Relaxed crystal structures

CuCo2O4 (I41/amd), relaxed in r2SCAN:
{"group": "I4_1/amd", "origin": 2, "cell": {"a": 5.833, "c": 7.548}, "sites": [["Cu", "4a", 0, 0.75, 0.125], ["Co", "8d", 0, 0, 0.5], ["O", "16h", 0, 0.4603, 0.2504]]}

CuCo2O4 (Imma), relaxed in r2SCAN+U:
{"group": "Imma", "cell": {"a": 5.744, "b": 5.788, "c": 8.197}, "sites": [["Cu", "4a", 0, 0, 0], ["Co", "4d", 0.25, 0.25, 0.75], ["Co", "4e", 0, 0.25, 0.3759], ["O", "8h", 0, 0.9706, 0.2419], ["O", "8i", 0.2325, 0.25, 0.9823]]}

CuCo2O4 (P-1), relaxed in r2SCAN+U:
{"group": "P-1", "cell": {"a": 2.857, "b": 5.502, "c": 5.149, "alpha": 74.79, "beta": 101.9, "gamma": 119.17}, "sites": [["Cu", "1a", 0, 0, 0], ["Co", "1f", 0.5, 0, 0.5], ["Co", "1h", 0.5, 0.5, 0.5], ["O", "2i", 0.1122, 0.1935, 0.294], ["O", "2i", 0.1111, 0.7114, 0.2978]]}
